Relaxed structures: amorphous SiO2/HfO2 with an oxide layer of 50% Ti and 50% Y

Each slab has the added oxide between SiO2 below and HfO2 above. Learned potentials melted, quenched and relaxed it. DFT then relaxed only its middle, for up to 12 steps.

A slab (Hf24O110Si24Ti4Y4), relaxed in r2SCAN:
166
Lattice="10.5 0 0 0 10.5 0 0 0 29" pbc="T T F"
O 4.05 3.231 5.223
O 6.595 4.036 5.296
O 1.349 4.02 5.476
O 7.47 6.649 5.486
O 6.12 1.372 5.633
O 5.039 7.69 5.641
O 3.249 5.728 5.706
Si 5.555 2.891 5.808
O 6.96 9.418 5.843
O 9.084 4.483 5.894
Si 2.902 4.169 5.956
Si 7.578 5.099 6.06
Si 6.583 7.89 6.122
O 8.576 0.774 6.314
Si 0.034 3.964 6.46
Si 3.808 7.034 6.47
Si 7.029 0.372 6.569
O 2.605 8.134 6.58
O 0.008 2.388 6.848
O 0.534 10.145 6.812
Si 9.966 0.881 7.124
O 5.448 2.96 7.414
O 2.979 3.756 7.547
Si 1.488 8.949 7.465
O 6.995 5.216 7.595
O 0.316 5.029 7.651
O 6.71 7.757 7.747
O 4.504 6.445 7.844
O 0.514 7.755 8.021
O 6.599 0.377 8.193
Si 6.077 6.374 8.314
Si 4.164 3.02 8.371
O 2.411 9.719 8.551
O 9.461 0.794 8.654
Si 0.559 6.25 8.662
O 3.743 1.508 8.779
Si 3.566 0.024 9.419
O 1.95 6.115 9.441
O 9.648 6.515 9.536
Si 6.696 9.999 9.546
O 7.748 8.742 9.627
O 4.532 3.774 9.724
O 5.048 9.791 9.756
O 6.207 6.242 9.91
Si 8.941 1.222 10.157
Si 8.892 7.758 10.311
O 8.785 2.807 10.431
O 7.501 0.541 10.519
O 2.828 0.023 10.882
O 10.024 8.728 10.929
Si 2.301 6.266 11.015
Si 3.908 3.801 11.235
O 10.043 0.776 11.333
O 2.57 2.941 11.37
O 3.591 5.413 11.418
Si 6.832 6.141 11.418
O 2.671 7.824 11.393
O 8.098 7.121 11.546
O 7.443 4.686 11.715
O 0.999 5.751 11.751
Si 8.44 3.446 11.915
Si 2.534 9.361 11.965
Si 10.018 9.794 12.154
O 5.074 3.373 12.257
O 9.935 3.857 12.502
O 5.762 6.648 12.511
O 1.103 9.729 12.645
Y 1.208 2.073 12.72
O 7.771 2.427 12.951
O 3.751 9.317 13.031
Si 0.412 5.074 13.095
Ti 4.357 7.492 13.305
O 8.905 9.77 13.272
Ti 5.862 2.76 13.802
O 1.546 4.126 13.83
O 5.805 1.004 13.888
O 10.249 6.297 13.856
O 3.105 6.49 14.018
O 2.523 1.078 14.189
O 10.339 1.149 14.584
Y 8.026 0.746 14.737
O 4.44 3.209 14.869
O 4.744 8.105 14.99
Y 4.325 10.364 15.037
O 7.208 2.902 15.412
Ti 1.287 0.795 15.528
Hf 2.837 4.144 15.488
O 9.598 4.234 15.585
Y 9.918 6.345 15.867
Ti 3.472 6.985 15.897
O 2.119 9.567 15.942
O 7.49 5.625 15.952
O 1.809 2.553 16.13
Si 8.091 4.08 16.068
O 1.76 5.906 16.149
O 6.371 10.113 16.062
O 4.366 5.577 16.187
O 8.49 0.328 17.47
O 0.658 0.665 17.529
O 8.432 7.647 17.581
O 0.571 7.601 17.727
O 3.138 7.651 17.725
O 5.856 7.662 17.742
O 3.195 0.682 17.793
O 3.037 4.095 17.795
O 8.082 4.111 17.754
Hf 7.09 9.381 17.751
Hf 7.074 6.061 17.927
O 0.501 4.178 17.97
Hf 1.788 9.425 18.002
Hf 1.684 2.411 18.159
Hf 1.652 5.85 18.285
O 5.417 2.44 18.989
O 5.555 9.668 19.102
Hf 9.468 0.656 19.185
O 5.483 5.681 19.155
Hf 4.412 0.785 19.342
Hf 4.362 4.045 19.337
Hf 9.455 4.004 19.324
Hf 4.463 7.694 19.251
Hf 9.658 7.728 19.303
O 0.263 9.477 19.412
O 0.204 2.288 19.504
O 0.18 5.961 19.645
O 8.173 5.947 19.668
O 3.041 9.311 19.704
O 8.21 9.361 19.7
O 8.276 2.342 19.803
O 2.949 2.411 19.813
O 3.033 5.96 19.768
O 4.133 0.646 21.411
O 9.382 0.647 21.404
O 4.13 4.142 21.412
O 9.38 4.144 21.407
O 4.128 7.64 21.405
O 9.377 7.642 21.4
O 1.603 0.645 21.605
O 6.85 0.641 21.602
O 1.6 4.143 21.606
O 6.849 4.141 21.604
O 1.597 7.643 21.595
O 6.848 7.642 21.594
Hf 2.717 2.395 21.896
Hf 7.966 2.392 21.889
Hf 2.714 5.895 21.889
Hf 7.964 5.892 21.883
Hf 2.714 9.392 21.887
Hf 7.964 9.392 21.881
Hf 0.128 0.642 22.992
Hf 5.378 0.639 22.996
Hf 0.125 4.143 22.995
Hf 5.378 4.141 22.997
Hf 0.125 7.642 22.987
Hf 5.377 7.64 22.989
O 1.271 2.393 23.419
O 4.08 2.395 23.375
O 6.523 2.389 23.415
O 9.328 2.395 23.366
O 1.27 5.896 23.413
O 4.078 5.896 23.367
O 6.522 5.893 23.411
O 9.327 5.898 23.362
O 1.272 9.39 23.412
O 4.08 9.391 23.362
O 6.523 9.388 23.412
O 9.329 9.393 23.357

A slab (Hf24O110Si24Ti4Y4), relaxed in r2SCAN:
166
Lattice="10.5 0 0 0 10.5 0 0 0 29" pbc="T T F"
O 5.556 5.339 5.376
O 2.915 6.08 5.403
O 3.831 10.454 5.415
O 4.749 7.971 5.497
O 6.627 9.704 5.519
O 1.243 9.675 5.65
O 7.293 3.114 5.928
Si 4.431 6.442 5.881
O 9.223 9.119 5.918
O 1.045 4.351 6.037
O 0.517 7.113 6.035
Si 5.069 9.499 5.955
Si 2.395 0.167 6.214
O 1.891 1.73 6.269
O 9.864 2.401 6.34
Si 1.555 5.878 6.292
Si 6.113 4.17 6.375
Si 0.204 8.68 6.427
Si 7.862 9.688 6.596
Si 0.844 2.901 6.773
O 4.822 3.277 6.847
Si 8.362 2.306 6.906
O 8.015 0.734 7.085
O 4.457 6.346 7.496
O 5.171 9.845 7.554
O 6.718 4.893 7.713
O 2.683 10.059 7.7
O 7.599 8.615 7.811
O 1.917 5.953 7.874
O 0.293 8.938 8.034
Si 4.509 2.993 8.426
O 8.348 3.036 8.377
O 0.941 3.118 8.386
Si 4.021 10.445 8.536
O 3.85 1.557 8.625
Si 3.371 5.82 8.558
Si 7.117 3.914 8.957
O 3.652 4.265 8.976
O 5.894 2.884 9.217
Si 7.401 8.432 9.404
Si 10.469 8.878 9.6
O 6.451 7.152 9.754
O 3.755 6.681 9.931
Si 1.062 3.127 10.003
O 8.94 8.294 9.968
O 4.133 9.849 9.991
O 6.72 9.665 10.209
O 0.125 10.338 10.235
O 7.515 4.683 10.26
O 1.758 1.782 10.54
O 0.776 7.819 10.505
O 1.645 4.585 10.563
Si 5.212 6.82 10.737
O 10.257 3.308 11.064
Si 5.339 9.692 11.067
Si 1.125 0.514 11.374
O 9.76 5.678 11.643
O 4.952 8.189 11.63
Si 0.542 4.668 11.795
O 5.312 5.678 11.859
O 2.203 9.986 11.923
O 6.678 2.353 12.044
Y 8.171 3.759 12.032
Ti 9.781 7.471 11.971
Y 2.454 7.918 11.998
O 5.323 0.165 12.284
O 0.133 0.967 12.561
O 3.975 2.403 12.721
Si 5.435 1.731 12.79
O 8.283 8.089 12.814
O 0.591 7.575 13.077
O 1.08 4.68 13.256
Si 4.79 5.818 13.441
O 3.328 6.492 13.516
O 8.192 4.746 13.99
Si 0.284 1.46 14.102
O 9.49 2.486 14.228
O 5.914 6.809 14.178
O 5.01 4.461 14.268
O 5.636 1.714 14.428
O 1.692 2.143 14.373
Ti 7.281 8.088 14.367
Hf 3.58 2.614 14.703
O 6.396 9.575 14.812
Si 9.043 3.84 15.031
O 0.122 0.192 15.113
Y 1.548 5.68 15.215
O 1.101 7.836 15.675
O 10.246 4.511 15.85
Y 6.498 5.313 15.802
O 8.111 7.468 15.796
Ti 5.786 0.426 15.871
O 3.823 0.956 15.908
O 3.019 4.18 15.885
O 7.915 3.657 16.223
Ti 0.937 9.433 16.212
O 7.28 1.149 16.568
O 5.063 5.49 17.499
O 5.141 10.016 17.511
O 10.104 9.439 17.57
O 2.153 9.695 17.607
O 2.232 2.414 17.726
O 7.561 5.924 17.7
O 4.811 2.524 17.79
O 2.242 5.954 17.777
O 7.636 9.336 17.832
Hf 8.647 0.619 17.885
O 9.816 2.366 17.87
Hf 3.42 4.259 17.918
Hf 8.967 4.28 17.904
O 10.04 6.017 17.882
Hf 8.702 7.614 17.945
Hf 3.525 0.809 18.009
O 7.383 3.936 19.137
Hf 0.933 2.441 19.249
Hf 6.083 5.957 19.211
Hf 6.127 9.385 19.222
O 7.332 0.87 19.33
Hf 6.057 2.476 19.336
Hf 0.952 5.836 19.269
Hf 0.878 9.644 19.306
O 2.104 4.13 19.549
O 7.457 7.593 19.524
O 2.106 0.731 19.616
O 10.04 0.573 19.681
O 10.117 4.212 19.696
O 4.93 7.704 19.66
O 10.459 7.774 19.656
O 4.794 0.658 19.75
O 4.83 4.266 19.769
O 0.767 2.449 21.395
O 6.017 2.449 21.393
O 0.768 5.949 21.397
O 6.018 5.95 21.394
O 0.771 9.444 21.399
O 6.019 9.447 21.395
O 8.74 2.448 21.587
O 3.491 2.457 21.588
O 3.489 5.959 21.59
O 8.741 5.952 21.591
O 8.742 9.448 21.59
O 3.491 9.454 21.59
Hf 4.606 0.705 21.876
Hf 9.856 0.699 21.877
Hf 4.605 4.207 21.876
Hf 9.856 4.2 21.877
Hf 4.608 7.706 21.879
Hf 9.86 7.7 21.882
Hf 7.268 2.448 22.977
Hf 2.02 2.455 22.979
Hf 7.271 5.949 22.979
Hf 2.02 5.955 22.982
Hf 7.271 9.448 22.979
Hf 2.023 9.453 22.983
O 0.725 0.705 23.352
O 3.166 0.706 23.401
O 5.973 0.703 23.351
O 8.416 0.699 23.401
O 0.724 4.205 23.352
O 3.167 4.207 23.403
O 5.974 4.203 23.351
O 8.415 4.197 23.4
O 0.729 7.7 23.358
O 3.172 7.707 23.409
O 5.979 7.701 23.353
O 8.42 7.701 23.407

A slab (Hf24O110Si24Ti4Y4), relaxed in r2SCAN:
166
Lattice="10.5 0 0 0 10.5 0 0 0 29" pbc="T T F"
O 7.792 6.409 5.352
O 9.318 0.576 5.466
O 4.4 3.028 5.542
O 6.5 4.325 5.505
O 5.131 6.697 5.46
O 0.735 9.336 5.49
O 9.634 3.344 5.636
O 1.735 3.892 5.727
O 2.828 7.731 5.749
O 7.236 1.981 5.791
O 10.344 5.91 5.843
Si 6.416 5.857 5.927
Si 8.843 1.992 6.126
Si 5.953 2.95 6.107
O 9.013 8.357 6.106
Si 0.259 4.372 6.246
Si 9.833 9.723 6.202
Si 9.035 6.769 6.308
Si 2.049 9.017 6.347
Si 3.193 3.701 6.455
O 2.794 10.474 6.455
Si 3.943 6.858 6.563
O 3.531 5.275 6.936
O 3.059 2.506 7.578
O 6.294 5.914 7.556
O 9.304 1.963 7.695
O 5.747 2.725 7.696
Si 2.815 0.906 7.807
O 4.352 7.884 7.799
O 1.593 8.544 7.83
O 9.842 10.011 7.802
O 0.318 4.396 7.874
O 8.743 6.346 7.88
Si 10.226 0.905 8.529
O 1.346 0.961 8.498
O 3.918 0.04 8.693
Si 7.461 5.685 8.658
O 7.516 4.09 8.975
Si 5.974 3.472 9.086
Si 4.244 8.947 9.055
Si 0.658 4.985 9.345
O 1.446 6.39 9.268
Si 1.557 8.003 9.343
O 4.926 4.612 9.432
O 5.642 8.839 9.87
O 9.782 0.581 10.047
O 7.138 6.596 9.962
O 2.992 8.435 9.975
O 1.631 3.932 10.146
O 0.321 8.593 10.18
O 5.847 2.422 10.338
O 9.856 5.204 10.347
O 8.209 8.977 10.494
Si 6.885 8.069 10.597
Si 9.68 9.6 10.748
Y 4.335 4.702 11.425
O 8.069 2.02 11.538
Si 6.564 2.562 11.774
Si 1.512 3.551 11.755
O 0.377 2.369 11.904
Si 9.86 5.304 11.989
O 4.145 6.638 12.18
O 6.52 7.83 12.175
O 2.965 3.273 12.311
O 9.956 9.826 12.316
Si 9.353 2.396 12.441
O 6.334 4.072 12.393
O 0.896 4.942 12.415
O 9.056 3.989 12.671
O 9.041 6.418 12.753
O 5.77 1.639 12.868
Si 5.177 7.48 13.017
O 4.561 8.91 13.554
O 9.171 1.514 13.786
Y 7.797 5.241 14.114
Hf 10.442 10.301 14.141
O 5.609 6.596 14.403
Ti 5.338 2.198 14.53
O 1.278 1.149 14.56
O 0.754 8.575 14.67
O 3.774 1.259 15.019
Ti 4.666 9.923 15.018
O 6.197 0.806 15.319
O 6.366 3.471 15.315
O 2.828 6.732 15.297
O 9.06 3.848 15.386
Si 2.3 1.731 15.642
O 9.955 6.333 15.641
Y 8.206 1.81 15.716
Ti 1.02 7.218 15.744
O 2.452 3.329 15.791
Ti 4.432 7.026 15.911
O 5.794 8.716 15.904
O 9.416 10.338 15.931
O 3.266 9.349 15.956
Hf 9.773 4.756 16.997
O 2.007 1.003 17.117
O 4.479 5.586 17.132
O 7.895 5.537 17.338
O 1.265 5.822 17.283
O 0.916 8.423 17.479
O 8.186 2.879 17.641
Y 6.259 4.096 17.627
Hf 2.625 4.211 17.63
O 7.979 8.1 17.614
O 4.337 2.988 17.672
O 4.337 7.997 17.737
Hf 9.501 9.412 17.738
O 0.738 3.363 17.763
Hf 6.213 9.184 17.81
O 7.614 0.124 18.046
Hf 2.827 9.594 17.965
O 4.738 0.061 18.127
O 9.982 0.479 18.852
O 9.801 5.701 19.024
Hf 0.976 1.833 19.093
Hf 8.007 6.669 19.077
Hf 0.992 6.879 19.102
Hf 4.288 1.716 19.182
Hf 8.179 1.704 19.211
Hf 4.467 6.647 19.223
O 2.743 5.641 19.28
O 6.19 5.594 19.318
O 2.577 0.461 19.452
O 6.236 2.542 19.538
O 2.672 3.026 19.56
O 2.636 8.225 19.586
O 6.193 8.187 19.59
O 9.732 8.202 19.561
O 9.747 2.832 19.763
O 0.96 1.754 21.281
O 4.457 1.755 21.281
O 7.958 1.756 21.282
O 0.96 7.006 21.273
O 4.46 7.007 21.273
O 7.961 7.007 21.274
O 0.96 4.281 21.471
O 4.457 4.281 21.468
O 7.958 4.283 21.47
O 0.959 9.533 21.471
O 4.465 9.534 21.47
O 7.963 9.536 21.467
Hf 2.708 3.164 21.763
Hf 6.207 3.167 21.76
Hf 9.708 3.166 21.762
Hf 2.712 8.418 21.753
Hf 6.213 8.418 21.754
Hf 9.71 8.418 21.756
Hf 0.96 0.501 22.864
Hf 4.462 0.502 22.864
Hf 7.961 0.502 22.864
Hf 0.961 5.754 22.858
Hf 4.459 5.754 22.856
Hf 7.96 5.755 22.858
O 2.707 1.795 23.239
O 6.205 1.799 23.237
O 9.712 1.797 23.237
O 2.708 7.047 23.226
O 6.21 7.05 23.228
O 9.712 7.048 23.23
O 2.71 4.605 23.288
O 6.207 4.609 23.282
O 9.709 4.607 23.285
O 2.712 9.852 23.284
O 6.215 9.855 23.286
O 9.708 9.853 23.288

A slab (Hf24O110Si24Ti4Y4), relaxed in r2SCAN:
166
Lattice="10.5 0 0 0 10.5 0 0 0 29" pbc="T T F"
O 3.676 7.601 5.203
O 3.082 10.198 5.336
O 5.307 5.463 5.418
O 2.122 2.226 5.499
O 2.661 4.949 5.493
O 0.123 4.007 5.694
O 5.762 9.239 5.709
Si 3.829 6.07 5.8
O 0.396 0.261 5.927
O 7.292 7.121 5.943
Si 4.127 9.036 5.882
O 7.866 4.524 5.952
O 8.358 9.813 6.006
Si 1.979 0.696 6.075
O 8.884 2.026 6.052
Si 1.704 3.715 6.056
Si 6.698 5.622 6.299
Si 9.169 3.607 6.377
Si 7.172 8.71 6.375
Si 9.377 0.523 6.505
O 3.804 6.419 7.383
O 4.008 9.13 7.498
O 2.336 0.606 7.67
O 1.901 3.538 7.659
O 6.119 5.39 7.85
O 9.402 3.874 7.962
O 7.287 8.563 8.009
O 9.405 0.626 8.132
O 8.967 6.445 8.245
Si 3.455 10.267 8.494
Si 4.685 5.792 8.574
Si 9.754 5.168 8.867
O 0.86 5.498 8.919
Si 8.414 7.812 8.92
O 4.608 0.813 9.016
Si 2.074 4.35 9.036
O 3.653 4.721 9.192
O 9.468 8.928 9.416
Si 9.024 0.015 9.538
O 7.408 0.216 9.736
O 2.587 9.637 9.729
O 5.048 6.801 9.768
Si 5.805 0.302 10.096
O 1.813 3.485 10.348
O 7.641 7.371 10.256
O 9.106 4.768 10.355
O 10.049 0.756 10.519
O 5.307 9.299 10.457
Si 4.891 7.826 10.997
O 5.79 1.316 11.325
O 6.698 3.831 11.35
Ti 2.283 9.136 11.419
O 3.362 7.65 11.541
Si 8.165 4.497 11.677
O 4.056 3.144 11.847
Si 2.41 3.161 11.833
Si 7.573 7.498 11.84
Si 0.242 0.844 11.984
O 1.61 1.74 12.091
Si 5.635 2.749 12.06
O 5.968 7.57 12.23
O 0.66 9.725 12.31
O 3.345 10.145 12.344
O 7.988 6.019 12.375
O 8.458 8.659 12.489
O 1.98 4.362 12.834
O 9.627 1.343 12.949
O 8.786 3.844 13.019
O 0.22 6.927 13.32
O 6.144 2.546 13.589
Ti 9.847 8.72 13.819
Ti 1.517 5.787 13.924
O 3.713 1.455 14.037
Si 3.603 10.333 13.951
O 4.955 9.576 14.325
Y 8.406 1.995 14.458
Y 8.855 5.56 14.485
O 2.819 6.721 14.704
O 9.606 10.153 14.837
O 8.538 7.711 14.867
O 2.402 9.808 14.898
Y 6.087 7.983 15.073
Ti 4.907 2.096 15.223
O 0.421 4.993 15.19
O 6.645 5.887 15.152
O 6.482 1.056 15.709
O 5.051 3.865 15.683
O 0.521 8.221 15.719
O 7.843 3.734 15.834
O 10.273 2.373 16.026
Si 6.446 4.58 16.051
Y 0.891 0.405 16.279
Hf 2.564 8.019 16.289
O 3.673 1.805 16.573
O 7.317 9.086 16.66
O 4.654 7.897 16.834
Hf 9.352 8.132 16.76
Si 6.78 0.088 16.971
Hf 0.054 4.066 16.953
O 9.296 6.033 17.119
O 2.268 9.57 17.61
O 9.88 9.946 17.569
O 6.45 4.788 17.664
O 1.893 6.836 17.7
O 7.867 0.917 17.854
O 1.835 4.16 17.911
O 5.46 10.329 17.901
O 1.506 1.496 18.329
Hf 3.231 2.649 18.294
Hf 7.476 2.905 18.532
O 9.249 3.851 18.479
O 5.425 2.634 18.552
O 8.997 7.945 18.85
Hf 5.259 8.283 18.758
Hf 8.814 5.897 19.197
O 6.634 6.875 19.202
Hf 2.136 5.734 19.266
O 4.05 6.715 19.335
Hf 8.942 9.915 19.323
Hf 2.117 10.407 19.39
Hf 5.474 5.244 19.47
Hf 5.576 0.842 19.711
O 0.206 5.697 19.718
O 3.588 1.367 19.786
O 3.634 4.231 19.814
O 3.936 9.368 19.937
O 6.941 9.52 19.886
O 7.296 4.426 20.007
O 0.31 9.649 20.034
O 7.314 1.765 20.114
O 1.976 0.185 21.614
O 5.476 0.188 21.608
O 8.967 0.187 21.611
O 1.978 5.436 21.619
O 5.48 5.439 21.62
O 8.969 5.437 21.622
O 1.981 2.908 21.807
O 5.477 2.91 21.812
O 8.976 2.911 21.81
O 1.979 8.157 21.81
O 5.482 8.157 21.813
O 8.978 8.157 21.81
Hf 0.229 4.024 22.099
Hf 3.729 4.024 22.101
Hf 7.227 4.027 22.104
Hf 0.228 9.272 22.095
Hf 3.731 9.271 22.094
Hf 7.229 9.273 22.094
Hf 1.978 1.435 23.197
Hf 5.477 1.433 23.197
Hf 8.975 1.437 23.196
Hf 1.98 6.687 23.202
Hf 5.481 6.686 23.207
Hf 8.978 6.688 23.206
O 0.221 0.14 23.567
O 3.73 0.137 23.567
O 7.223 0.14 23.568
O 0.229 2.58 23.619
O 3.726 2.58 23.626
O 7.227 2.582 23.626
O 0.23 5.39 23.574
O 3.729 5.39 23.576
O 7.226 5.39 23.584
O 0.229 7.833 23.625
O 3.729 7.832 23.624
O 7.231 7.835 23.629

A slab (Hf24O110Si24Ti4Y4), relaxed in r2SCAN:
166
Lattice="10.5 0 0 0 10.5 0 0 0 29" pbc="T T F"
O 2.317 4.683 5.148
O 4.77 3.497 5.341
O 10.159 4.002 5.31
O 4.715 6.122 5.419
O 7.372 3.883 5.7
Si 3.841 4.795 5.74
O 1.594 2.268 5.922
Si 1.159 3.825 5.936
O 6.919 7.622 5.952
O 6.469 1.469 6.174
Si 6.066 3.047 6.224
O 2.811 0.039 6.294
Si 8.874 3.632 6.262
O 8.157 9.908 6.295
Si 5.41 7.195 6.428
O 4.389 8.449 6.497
O 8.982 2.022 6.555
O 9.612 7.793 6.709
Si 8.081 8.376 6.836
Si 7.846 0.887 6.851
Si 2.26 1.358 7.071
Si 3.17 9.232 7.187
O 3.602 4.779 7.339
O 1.856 8.238 7.354
O 1.033 4.197 7.523
O 8.996 4.578 7.584
O 5.712 3.369 7.796
Si 0.318 7.854 7.83
O 3.384 2.216 7.883
O 5.585 6.609 7.943
O 1.217 0.791 8.173
Si 4.162 3.597 8.282
O 7.768 0.681 8.437
Si 10.361 4.846 8.437
O 7.567 8.204 8.395
O 0.245 6.421 8.603
O 3.718 9.927 8.564
O 10.392 9.069 8.806
Si 6.362 7.428 9.141
Si 0.504 10.449 9.366
O 5.603 8.739 9.751
Si 8.27 1.169 9.898
O 4.161 3.662 9.889
O 10.317 4.295 9.929
O 9.852 0.862 9.991
Si 4.536 9.902 9.969
O 4.805 1.01 10.123
O 8.231 2.782 10.11
O 6.69 6.346 10.23
O 1.355 10.033 10.713
Si 4.593 2.425 10.858
Si 9.203 3.747 10.948
O 7.534 0.538 11.185
O 3.995 9.561 11.472
O 5.902 2.715 11.727
O 8.338 4.8 11.823
O 3.421 2.459 12.059
O 10.088 8.46 12.107
Si 0.953 9.32 12.121
O 10.108 3.229 12.227
Y 6.316 5.92 12.214
O 4.399 6.92 12.18
Si 3.76 8.318 12.499
O 2.129 8.344 12.643
Ti 6.876 1.298 12.752
O 7.625 7.546 12.762
Si 9.102 7.781 13.224
O 0.697 10.495 13.29
Si 4.162 2.784 13.496
Y 0.942 2.279 13.642
Ti 9.214 4.579 13.55
O 7.787 2.525 13.688
O 9.75 6.315 13.691
O 5.01 4.114 13.864
O 7.167 10.394 13.906
O 5.234 1.63 14.009
O 4.347 8.752 14.009
O 2.896 2.604 14.506
O 7.571 4.874 14.512
O 9.23 8.823 14.581
O 10.26 3.777 14.824
O 6.318 7.048 14.996
Hf 6.364 3.119 15.148
Ti 0.246 9.895 15.112
Si 5.083 8.066 15.252
O 1.587 5.764 15.386
O 1.474 8.739 15.534
O 0.968 1.157 15.579
Si 7.205 5.909 15.748
Hf 7.666 10.12 15.737
O 7.169 1.47 16.215
Ti 2.18 7.137 16.167
O 5.812 9.199 16.192
Y 3.185 1.365 16.331
O 4.049 7.401 16.311
O 6.128 4.877 16.424
O 4.964 2.529 16.625
O 8.542 6.214 16.571
O 9.571 10.46 16.562
Y 10.427 5.058 16.793
Hf 0.309 1.375 17.604
O 2.052 2.732 17.645
O 9.89 3.149 17.736
O 1.843 0.007 17.782
O 1.373 6.713 17.769
O 7.16 10.136 17.98
Hf 6.074 1.54 18.107
O 7.199 3.289 18.137
O 6.439 6.81 18.166
Hf 5.615 8.652 18.296
O 4.519 0.147 18.365
Hf 5.649 4.729 18.415
O 3.786 5.319 18.79
O 4.75 2.942 19.147
O 9.285 5.152 19.217
O 3.889 8.238 19.156
O 9.222 8.35 19.24
O 9.604 1.183 19.283
Hf 8.652 3.216 19.419
Hf 2.811 3.333 19.43
Hf 2.452 6.73 19.48
Hf 8.118 6.723 19.462
Hf 2.775 10.097 19.454
Hf 8.386 10.094 19.596
O 7.06 1.414 19.956
O 1.966 1.493 19.992
O 1.609 4.92 20.018
O 6.789 5.046 20.032
O 1.575 8.543 20.022
O 6.746 8.605 20.01
O 2.858 3.238 21.627
O 8.109 3.235 21.63
O 2.853 6.745 21.625
O 8.105 6.734 21.629
O 2.86 10.236 21.623
O 8.111 10.229 21.631
O 0.333 3.238 21.819
O 5.585 3.236 21.824
O 0.329 6.739 21.818
O 5.58 6.737 21.821
O 0.334 10.237 21.818
O 5.585 10.236 21.823
Hf 1.45 1.487 22.108
Hf 6.7 1.486 22.116
Hf 1.447 4.99 22.109
Hf 6.697 4.988 22.115
Hf 1.449 8.488 22.107
Hf 6.699 8.486 22.114
Hf 4.113 3.235 23.211
Hf 9.365 3.235 23.212
Hf 4.11 6.738 23.209
Hf 9.363 6.736 23.211
Hf 4.113 10.235 23.208
Hf 9.368 10.233 23.21
O 0.014 1.485 23.631
O 2.821 1.489 23.58
O 5.262 1.486 23.637
O 8.074 1.488 23.586
O 0.012 4.987 23.634
O 2.818 4.992 23.58
O 5.258 4.987 23.637
O 8.071 4.988 23.585
O 0.013 8.487 23.634
O 2.82 8.492 23.581
O 5.261 8.484 23.636
O 8.071 8.485 23.587
